Relaxed structures from a DFT study of HCl adsorbed on bare hexagonal La2O3(0001)

They can include metastable forms and reference structures, such as a clean host or a free molecule. Learned potentials proposed many of the starting structures, and made any amorphous part.

A slab (ClHLa36O54), relaxed in r2SCAN+rVV10 with the first 45 atoms held:
92
Lattice="11.7859 0 0 -5.893 10.2069 0 0 0 27" pbc="T T F"
O 1.963 1.134 5
O 5.891 1.134 5
O 9.82 1.134 5
O -0.001 4.536 5
O 3.927 4.536 5
O 7.856 4.536 5
O -1.966 7.938 5
O 1.963 7.938 5
O 5.891 7.938 5
La -0.001 2.267 5.603
La 3.928 2.267 5.603
La 7.856 2.267 5.603
La -1.965 5.67 5.603
La 1.963 5.67 5.603
La 5.892 5.67 5.603
La -3.93 9.072 5.603
La -0.001 9.072 5.603
La 3.928 9.072 5.603
O 3.926 0 7.106
O 7.855 0 7.106
O 11.784 0 7.106
O 1.962 3.402 7.106
O 5.891 3.402 7.106
O 9.819 3.402 7.106
O -0.002 6.805 7.106
O 3.926 6.805 7.106
O 7.855 6.805 7.106
La 1.96 1.131 8.585
La 5.888 1.131 8.585
La 9.817 1.131 8.585
La -0.005 4.533 8.585
La 3.924 4.533 8.585
La 7.853 4.533 8.585
La -1.969 7.936 8.585
La 1.96 7.936 8.585
La 5.888 7.936 8.585
O -0.004 2.265 9.241
O 3.924 2.265 9.241
O 7.853 2.265 9.241
O -1.968 5.668 9.241
O 1.96 5.668 9.241
O 5.889 5.668 9.241
O -3.933 9.07 9.241
O -0.004 9.07 9.241
O 3.924 9.07 9.241
O 1.929 1.138 11.031
O 5.905 1.102 10.986
O 0.013 4.506 11.044
O 1.925 7.945 10.977
O -1.922 7.96 10.975
O 9.823 1.136 11.059
O 7.813 4.531 11.105
O 3.951 4.553 11.07
O 5.883 7.925 11.098
La 3.939 2.245 11.687
La 7.83 2.246 11.7
La -0.013 2.271 11.665
La -1.967 5.691 11.71
La 1.966 5.694 11.684
La 3.871 9.045 11.675
La -3.884 9.053 11.665
La 0.003 9.076 11.682
La 5.881 5.682 11.756
O 3.657 6.917 13.106
O -3.631 7.002 13.109
O 1.941 10.187 13.149
O 3.887 0.09 13.222
O 5.764 3.061 13.245
O -1.969 3.446 13.203
O -0.011 6.738 13.192
O -5.86 10.169 13.235
O 2.137 3.343 13.282
O 5.916 5.739 14.341
La 1.895 1.075 14.629
La 9.851 1.106 14.641
La 5.9 8.048 14.583
La 5.957 1.106 14.722
La -0.019 4.547 14.704
La 3.915 4.542 14.667
La -1.992 7.911 14.721
La 1.97 7.906 14.693
La 7.879 4.46 14.763
O 7.941 2.186 15.218
O 0 2.265 15.239
O 0.002 9.054 15.247
O 1.986 5.635 15.317
O -3.961 9.067 15.343
O 3.94 9.06 15.285
O -1.984 5.632 15.365
O 3.805 2.137 15.691
H 4.082 2.397 16.58
Cl 5.808 4.066 16.934

A slab (ClHLa36O54), relaxed in r2SCAN+rVV10 with the first 45 atoms held:
92
Lattice="11.7859 0 0 -5.893 10.2069 0 0 0 27" pbc="T T F"
O 1.963 1.134 5
O 5.891 1.134 5
O 9.82 1.134 5
O -0.001 4.536 5
O 3.927 4.536 5
O 7.856 4.536 5
O -1.966 7.938 5
O 1.963 7.938 5
O 5.891 7.938 5
La -0.001 2.267 5.603
La 3.928 2.267 5.603
La 7.856 2.267 5.603
La -1.965 5.67 5.603
La 1.963 5.67 5.603
La 5.892 5.67 5.603
La -3.93 9.072 5.603
La -0.001 9.072 5.603
La 3.928 9.072 5.603
O 3.926 0 7.106
O 7.855 0 7.106
O 11.784 0 7.106
O 1.962 3.402 7.106
O 5.891 3.402 7.106
O 9.819 3.402 7.106
O -0.002 6.805 7.106
O 3.926 6.805 7.106
O 7.855 6.805 7.106
La 1.96 1.131 8.585
La 5.888 1.131 8.585
La 9.817 1.131 8.585
La -0.005 4.533 8.585
La 3.924 4.533 8.585
La 7.853 4.533 8.585
La -1.969 7.936 8.585
La 1.96 7.936 8.585
La 5.888 7.936 8.585
O -0.004 2.265 9.241
O 3.924 2.265 9.241
O 7.853 2.265 9.241
O -1.968 5.668 9.241
O 1.96 5.668 9.241
O 5.889 5.668 9.241
O -3.933 9.07 9.241
O -0.004 9.07 9.241
O 3.924 9.07 9.241
O 1.915 1.159 10.976
O 9.834 1.159 10.986
O 0.005 4.498 10.977
O 3.94 4.561 11.045
O 5.896 7.906 11.031
O 5.909 1.097 11.104
O 7.847 4.536 11.058
O -1.956 7.936 11.098
O 1.93 7.95 11.071
La -0.014 2.268 11.681
La 3.904 2.254 11.71
La 7.88 2.255 11.7
La -1.92 5.634 11.675
La 1.935 5.66 11.684
La 5.888 5.657 11.665
La -3.943 9.121 11.664
La 3.933 9.093 11.687
La -0.013 9.056 11.757
O 3.598 0.155 13.108
O 0.032 6.514 13.106
O 8.204 0.061 13.246
O -1.946 3.389 13.15
O 2.019 3.425 13.193
O 5.853 3.375 13.204
O -3.924 6.851 13.234
O 5.826 10.126 13.223
O 3.884 6.981 13.282
O -0.081 9.058 14.346
La 7.857 4.574 14.641
La -2.073 7.89 14.583
La 5.97 7.906 14.629
La 1.993 1.123 14.721
La 9.805 1.203 14.722
La 3.92 4.513 14.704
La 0.017 4.556 14.693
La 1.956 7.92 14.666
La 5.943 1.189 14.767
O 0.006 2.278 15.249
O 7.878 2.382 15.224
O 5.886 5.67 15.24
O -1.967 5.686 15.282
O 1.975 5.705 15.319
O -3.917 9.047 15.344
O 3.963 2.268 15.363
O 4.094 9.03 15.688
H 3.726 9.142 16.575
Cl 1.432 9.799 16.933

A slab (ClHLa36O54), relaxed in r2SCAN+rVV10 with the first 45 atoms held:
92
Lattice="11.7859 0 0 -5.893 10.2069 0 0 0 27" pbc="T T F"
O 1.963 1.134 5
O 5.891 1.134 5
O 9.82 1.134 5
O -0.001 4.536 5
O 3.927 4.536 5
O 7.856 4.536 5
O -1.966 7.938 5
O 1.963 7.938 5
O 5.891 7.938 5
La -0.001 2.267 5.603
La 3.928 2.267 5.603
La 7.856 2.267 5.603
La -1.965 5.67 5.603
La 1.963 5.67 5.603
La 5.892 5.67 5.603
La -3.93 9.072 5.603
La -0.001 9.072 5.603
La 3.928 9.072 5.603
O 3.926 0 7.106
O 7.855 0 7.106
O 11.784 0 7.106
O 1.962 3.402 7.106
O 5.891 3.402 7.106
O 9.819 3.402 7.106
O -0.002 6.805 7.106
O 3.926 6.805 7.106
O 7.855 6.805 7.106
La 1.96 1.131 8.585
La 5.888 1.131 8.585
La 9.817 1.131 8.585
La -0.005 4.533 8.585
La 3.924 4.533 8.585
La 7.853 4.533 8.585
La -1.969 7.936 8.585
La 1.96 7.936 8.585
La 5.888 7.936 8.585
O -0.004 2.265 9.241
O 3.924 2.265 9.241
O 7.853 2.265 9.241
O -1.968 5.668 9.241
O 1.96 5.668 9.241
O 5.889 5.668 9.241
O -3.933 9.07 9.241
O -0.004 9.07 9.241
O 3.924 9.07 9.241
O 5.871 1.104 11.045
O 3.96 4.543 10.976
O 7.807 4.558 10.975
O -1.938 7.944 11.032
O 5.872 7.907 10.986
O 9.857 1.13 11.105
O 1.933 1.151 11.071
O 0.001 4.523 11.099
O 1.955 7.941 11.06
La 3.919 2.292 11.685
La 7.852 2.288 11.711
La 2.013 5.643 11.675
La -2.018 5.651 11.665
La 5.881 5.674 11.681
La -3.949 9.051 11.688
La 0.005 9.076 11.665
La 3.947 9.051 11.7
La 0.004 2.279 11.756
O 2.229 3.517 13.107
O 9.514 3.6 13.11
O 7.854 0.045 13.205
O 5.895 3.337 13.192
O -0.041 6.768 13.236
O 3.945 6.786 13.152
O -3.896 6.896 13.224
O 6.011 9.866 13.245
O -2.146 10.148 13.283
O -0.031 2.338 14.34
La -0.015 4.648 14.584
La -1.903 7.881 14.629
La 1.928 7.912 14.641
La 1.971 1.142 14.669
La 5.904 1.145 14.705
La 3.915 4.505 14.694
La 7.877 4.51 14.722
La 5.82 7.91 14.721
La 9.792 1.059 14.765
O 5.883 5.653 15.249
O 3.837 8.992 15.22
O -0.008 9.071 15.24
O 3.899 2.234 15.319
O -1.94 5.665 15.344
O 1.945 5.659 15.287
O 7.869 2.231 15.367
O -3.814 8.944 15.691
H -4.092 9.201 16.581
Cl 0.078 0.67 16.936

A slab (ClHLa36O54), relaxed in r2SCAN+rVV10 with the first 45 atoms held:
92
Lattice="11.7859 0 0 -5.893 10.2069 0 0 0 27" pbc="T T F"
O 1.963 1.134 5
O 5.891 1.134 5
O 9.82 1.134 5
O -0.001 4.536 5
O 3.927 4.536 5
O 7.856 4.536 5
O -1.966 7.938 5
O 1.963 7.938 5
O 5.891 7.938 5
La -0.001 2.267 5.603
La 3.928 2.267 5.603
La 7.856 2.267 5.603
La -1.965 5.67 5.603
La 1.963 5.67 5.603
La 5.892 5.67 5.603
La -3.93 9.072 5.603
La -0.001 9.072 5.603
La 3.928 9.072 5.603
O 3.926 0 7.106
O 7.855 0 7.106
O 11.784 0 7.106
O 1.962 3.402 7.106
O 5.891 3.402 7.106
O 9.819 3.402 7.106
O -0.002 6.805 7.106
O 3.926 6.805 7.106
O 7.855 6.805 7.106
La 1.96 1.131 8.585
La 5.888 1.131 8.585
La 9.817 1.131 8.585
La -0.005 4.533 8.585
La 3.924 4.533 8.585
La 7.853 4.533 8.585
La -1.969 7.936 8.585
La 1.96 7.936 8.585
La 5.888 7.936 8.585
O -0.004 2.265 9.241
O 3.924 2.265 9.241
O 7.853 2.265 9.241
O -1.968 5.668 9.241
O 1.96 5.668 9.241
O 5.889 5.668 9.241
O -3.933 9.07 9.241
O -0.004 9.07 9.241
O 3.924 9.07 9.241
O 5.897 1.101 11.031
O 3.941 4.561 10.986
O 7.809 4.561 10.975
O 5.898 7.9 10.977
O -1.953 7.963 11.044
O 1.929 1.145 11.07
O 9.829 1.132 11.098
O 0.016 4.499 11.104
O 1.953 7.938 11.059
La 3.933 2.288 11.688
La 7.843 2.316 11.664
La -1.989 5.657 11.711
La 1.988 5.657 11.7
La 5.88 5.67 11.682
La 3.973 9.036 11.676
La -3.958 9.061 11.685
La -0.005 9.059 11.666
La -0.013 2.251 11.757
O 9.492 3.558 13.108
O 3.948 6.791 13.149
O 5.924 9.915 13.106
O 7.862 0.046 13.234
O 5.826 3.321 13.222
O 2.312 3.463 13.244
O -3.875 6.827 13.192
O -0.042 6.776 13.204
O 3.883 0.176 13.281
O -0.081 2.252 14.345
La 5.969 1.102 14.63
La 9.713 1.084 14.583
La 1.964 7.976 14.641
La 1.956 1.115 14.667
La 7.886 4.524 14.721
La 3.912 4.605 14.722
La -1.973 7.915 14.705
La 5.909 7.957 14.693
La 0.049 4.591 14.765
O 5.899 5.679 15.248
O 1.985 5.783 15.222
O -0.007 9.072 15.24
O 7.869 2.241 15.343
O -3.918 9.106 15.318
O 3.925 9.087 15.283
O -1.93 5.67 15.364
O 4.093 2.224 15.688
H 3.724 2.338 16.575
Cl 1.428 2.991 16.934

A slab (ClHLa36O54), relaxed in r2SCAN+rVV10 with the first 45 atoms held:
92
Lattice="11.7859 0 0 -5.893 10.2069 0 0 0 27" pbc="T T F"
O 1.963 1.134 5
O 5.891 1.134 5
O 9.82 1.134 5
O -0.001 4.536 5
O 3.927 4.536 5
O 7.856 4.536 5
O -1.966 7.938 5
O 1.963 7.938 5
O 5.891 7.938 5
La -0.001 2.267 5.603
La 3.928 2.267 5.603
La 7.856 2.267 5.603
La -1.965 5.67 5.603
La 1.963 5.67 5.603
La 5.892 5.67 5.603
La -3.93 9.072 5.603
La -0.001 9.072 5.603
La 3.928 9.072 5.603
O 3.926 0 7.106
O 7.855 0 7.106
O 11.784 0 7.106
O 1.962 3.402 7.106
O 5.891 3.402 7.106
O 9.819 3.402 7.106
O -0.002 6.805 7.106
O 3.926 6.805 7.106
O 7.855 6.805 7.106
La 1.96 1.131 8.585
La 5.888 1.131 8.585
La 9.817 1.131 8.585
La -0.005 4.533 8.585
La 3.924 4.533 8.585
La 7.853 4.533 8.585
La -1.969 7.936 8.585
La 1.96 7.936 8.585
La 5.888 7.936 8.585
O -0.004 2.265 9.241
O 3.924 2.265 9.241
O 7.853 2.265 9.241
O -1.968 5.668 9.241
O 1.96 5.668 9.241
O 5.889 5.668 9.241
O -3.933 9.07 9.241
O -0.004 9.07 9.241
O 3.924 9.07 9.241
O 3.957 4.534 10.986
O 7.827 4.559 10.976
O -1.938 7.935 11.044
O 5.89 7.884 10.975
O 1.938 7.958 11.031
O 5.887 1.124 11.059
O 9.824 1.142 11.098
O 1.941 1.166 11.105
O -0.008 4.5 11.07
La 3.929 2.295 11.7
La 7.848 2.324 11.675
La -1.988 5.65 11.685
La 1.984 5.664 11.687
La 5.887 5.658 11.681
La 3.963 9.036 11.665
La -3.953 9.058 11.71
La -0.015 9.075 11.666
La -0.02 2.265 11.757
O 9.584 3.574 13.106
O 5.864 9.843 13.108
O 5.891 3.427 13.151
O 2.191 3.672 13.243
O -3.883 6.839 13.192
O 3.824 6.787 13.223
O -2.009 10.182 13.205
O 2.007 10.188 13.235
O 0.13 6.678 13.281
O -0.054 2.206 14.346
La 5.925 1.115 14.641
La 9.724 1.065 14.584
La 1.975 8.02 14.63
La -0.02 4.54 14.667
La 3.981 4.488 14.72
La 7.882 4.541 14.693
La -1.988 7.943 14.705
La 5.898 7.969 14.722
La 2.036 1.148 14.766
O 4.035 2.229 15.221
O 5.905 5.671 15.248
O -0.003 9.067 15.241
O 7.868 2.258 15.284
O -1.929 5.662 15.318
O 3.912 9.096 15.343
O -3.912 9.102 15.365
O 2.009 5.832 15.687
H 1.922 5.451 16.572
Cl 1.34 3.144 16.937

A slab (ClHLa36O54), relaxed in r2SCAN+rVV10 with the first 45 atoms held:
92
Lattice="11.7859 0 0 -5.893 10.2069 0 0 0 27" pbc="T T F"
O 1.963 1.134 5
O 5.891 1.134 5
O 9.82 1.134 5
O -0.001 4.536 5
O 3.927 4.536 5
O 7.856 4.536 5
O -1.966 7.938 5
O 1.963 7.938 5
O 5.891 7.938 5
La -0.001 2.267 5.603
La 3.928 2.267 5.603
La 7.856 2.267 5.603
La -1.965 5.67 5.603
La 1.963 5.67 5.603
La 5.892 5.67 5.603
La -3.93 9.072 5.603
La -0.001 9.072 5.603
La 3.928 9.072 5.603
O 3.926 0 7.106
O 7.855 0 7.106
O 11.784 0 7.106
O 1.962 3.402 7.106
O 5.891 3.402 7.106
O 9.819 3.402 7.106
O -0.002 6.805 7.106
O 3.926 6.805 7.106
O 7.855 6.805 7.106
La 1.96 1.131 8.585
La 5.888 1.131 8.585
La 9.817 1.131 8.585
La -0.005 4.533 8.585
La 3.924 4.533 8.585
La 7.853 4.533 8.585
La -1.969 7.936 8.585
La 1.96 7.936 8.585
La 5.888 7.936 8.585
O -0.004 2.265 9.241
O 3.924 2.265 9.241
O 7.853 2.265 9.241
O -1.968 5.668 9.241
O 1.96 5.668 9.241
O 5.889 5.668 9.241
O -3.933 9.07 9.241
O -0.004 9.07 9.241
O 3.924 9.07 9.241
O 1.959 1.131 11.028
O 5.889 1.132 11.028
O 9.818 1.131 11.03
O -0.003 4.532 11.03
O 3.924 4.533 11.026
O 7.852 4.535 11.018
O -1.97 7.936 11.028
O 1.961 7.935 11.026
O 5.889 7.936 11.026
La -0.003 2.264 11.687
La 3.923 2.265 11.685
La 7.853 2.271 11.68
La -1.973 5.665 11.68
La 1.962 5.667 11.681
La 5.89 5.667 11.682
La -3.934 9.071 11.686
La -0.005 9.07 11.679
La 3.926 9.069 11.682
O 1.966 3.402 13.165
O 5.896 3.407 13.156
O 9.801 3.41 13.152
O -0.003 6.804 13.167
O 3.924 6.802 13.164
O 7.851 6.792 13.158
O -1.96 10.2 13.161
O 1.959 10.201 13.167
O 5.885 10.197 13.162
La 1.96 1.134 14.688
La 5.894 1.127 14.652
La 9.808 1.127 14.655
La -0.006 4.542 14.657
La 3.925 4.534 14.664
La 7.852 4.535 14.664
La -1.963 7.935 14.655
La 1.96 7.935 14.667
La 5.888 7.936 14.664
O -0.027 2.276 15.246
O 3.94 2.264 15.261
O 7.851 2.265 15.269
O -1.968 5.67 15.27
O 1.96 5.668 15.271
O 5.887 5.669 15.272
O -3.926 9.062 15.257
O -0.004 9.07 15.281
O 3.923 9.069 15.272
Cl 1.53 1.516 17.857
H 2.581 1.046 18.423

A slab (ClHLa36O54), relaxed in r2SCAN+rVV10 with the first 45 atoms held:
92
Lattice="11.7859 0 0 -5.893 10.2069 0 0 0 27" pbc="T T F"
O 1.963 1.134 5
O 5.891 1.134 5
O 9.82 1.134 5
O -0.001 4.536 5
O 3.927 4.536 5
O 7.856 4.536 5
O -1.966 7.938 5
O 1.963 7.938 5
O 5.891 7.938 5
La -0.001 2.267 5.603
La 3.928 2.267 5.603
La 7.856 2.267 5.603
La -1.965 5.67 5.603
La 1.963 5.67 5.603
La 5.892 5.67 5.603
La -3.93 9.072 5.603
La -0.001 9.072 5.603
La 3.928 9.072 5.603
O 3.926 0 7.106
O 7.855 0 7.106
O 11.784 0 7.106
O 1.962 3.402 7.106
O 5.891 3.402 7.106
O 9.819 3.402 7.106
O -0.002 6.805 7.106
O 3.926 6.805 7.106
O 7.855 6.805 7.106
La 1.96 1.131 8.585
La 5.888 1.131 8.585
La 9.817 1.131 8.585
La -0.005 4.533 8.585
La 3.924 4.533 8.585
La 7.853 4.533 8.585
La -1.969 7.936 8.585
La 1.96 7.936 8.585
La 5.888 7.936 8.585
O -0.004 2.265 9.241
O 3.924 2.265 9.241
O 7.853 2.265 9.241
O -1.968 5.668 9.241
O 1.96 5.668 9.241
O 5.889 5.668 9.241
O -3.933 9.07 9.241
O -0.004 9.07 9.241
O 3.924 9.07 9.241
O 9.827 1.095 10.976
O 1.974 1.159 11.044
O 3.934 4.503 11.032
O 1.977 7.964 10.987
O 5.844 7.964 10.976
O 5.881 1.133 11.059
O -0.035 4.546 11.071
O 7.865 4.535 11.098
O -1.947 7.903 11.107
La 7.902 2.232 11.675
La -0.03 2.257 11.685
La 3.923 2.254 11.665
La 1.97 5.69 11.687
La 5.879 5.719 11.664
La -3.954 9.06 11.71
La 0.024 9.06 11.7
La 3.915 9.073 11.682
La -1.977 5.653 11.756
O 9.849 3.108 13.106
O 7.527 6.964 13.11
O 0.054 0.023 13.192
O 5.9 3.448 13.236
O 3.863 6.723 13.224
O 0.353 6.861 13.248
O -2.01 10.182 13.204
O 1.984 10.196 13.151
O 1.922 3.58 13.283
O -2.044 5.655 14.337
La 5.893 1.172 14.642
La 4.006 4.504 14.628
La 7.75 4.486 14.584
La 1.956 1.112 14.705
La 9.838 1.155 14.694
La -0.007 4.522 14.669
La 5.922 7.927 14.722
La 1.948 8.008 14.721
La -1.919 7.994 14.762
O 3.923 2.268 15.242
O 3.935 9.083 15.249
O 0.019 9.184 15.217
O 0.011 2.304 15.317
O 7.854 2.283 15.287
O 5.906 5.644 15.344
O -3.894 9.074 15.366
O 2.13 5.628 15.692
H 1.778 5.734 16.586
Cl -0.55 6.394 16.934

A slab (ClHLa36O54), relaxed in r2SCAN+rVV10 with the first 45 atoms held:
92
Lattice="11.7859 0 0 -5.893 10.2069 0 0 0 27" pbc="T T F"
O 1.963 1.134 5
O 5.891 1.134 5
O 9.82 1.134 5
O -0.001 4.536 5
O 3.927 4.536 5
O 7.856 4.536 5
O -1.966 7.938 5
O 1.963 7.938 5
O 5.891 7.938 5
La -0.001 2.267 5.603
La 3.928 2.267 5.603
La 7.856 2.267 5.603
La -1.965 5.67 5.603
La 1.963 5.67 5.603
La 5.892 5.67 5.603
La -3.93 9.072 5.603
La -0.001 9.072 5.603
La 3.928 9.072 5.603
O 3.926 0 7.106
O 7.855 0 7.106
O 11.784 0 7.106
O 1.962 3.402 7.106
O 5.891 3.402 7.106
O 9.819 3.402 7.106
O -0.002 6.805 7.106
O 3.926 6.805 7.106
O 7.855 6.805 7.106
La 1.96 1.131 8.585
La 5.888 1.131 8.585
La 9.817 1.131 8.585
La -0.005 4.533 8.585
La 3.924 4.533 8.585
La 7.853 4.533 8.585
La -1.969 7.936 8.585
La 1.96 7.936 8.585
La 5.888 7.936 8.585
O -0.004 2.265 9.241
O 3.924 2.265 9.241
O 7.853 2.265 9.241
O -1.968 5.668 9.241
O 1.96 5.668 9.241
O 5.889 5.668 9.241
O -3.933 9.07 9.241
O -0.004 9.07 9.241
O 3.924 9.07 9.241
O 1.943 1.105 11.043
O 0.031 4.542 10.976
O 3.879 4.558 10.975
O 1.943 7.908 10.987
O 5.919 7.943 11.031
O 5.929 1.129 11.107
O 9.791 1.151 11.069
O 7.858 4.522 11.098
O -1.973 7.941 11.059
La -0.009 2.291 11.685
La 3.923 2.288 11.711
La -1.915 5.643 11.675
La 1.952 5.674 11.682
La 5.839 5.651 11.664
La 0.018 9.05 11.701
La -3.924 9.077 11.665
La 3.909 9.05 11.687
La 7.862 2.28 11.756
O -1.703 3.514 13.105
O 5.587 3.602 13.11
O 0.016 6.783 13.148
O 3.921 0.045 13.204
O 1.967 3.337 13.192
O 7.817 6.769 13.235
O 3.959 6.894 13.223
O 2.09 9.867 13.247
O 5.715 10.148 13.282
O 7.825 2.338 14.345
La 7.841 4.647 14.582
La -2.003 7.911 14.641
La 5.955 7.881 14.629
La 1.975 1.144 14.705
La 9.826 1.141 14.668
La -0.014 4.504 14.693
La 3.948 4.51 14.722
La 1.893 7.91 14.722
La 5.863 1.058 14.764
O 1.954 5.652 15.249
O -0.092 8.991 15.214
O -3.936 9.07 15.244
O -0.031 2.233 15.316
O -1.984 5.658 15.284
O 5.917 5.666 15.343
O 3.941 2.23 15.366
O 4.044 8.942 15.691
H 3.769 9.199 16.582
Cl 7.933 0.66 16.935
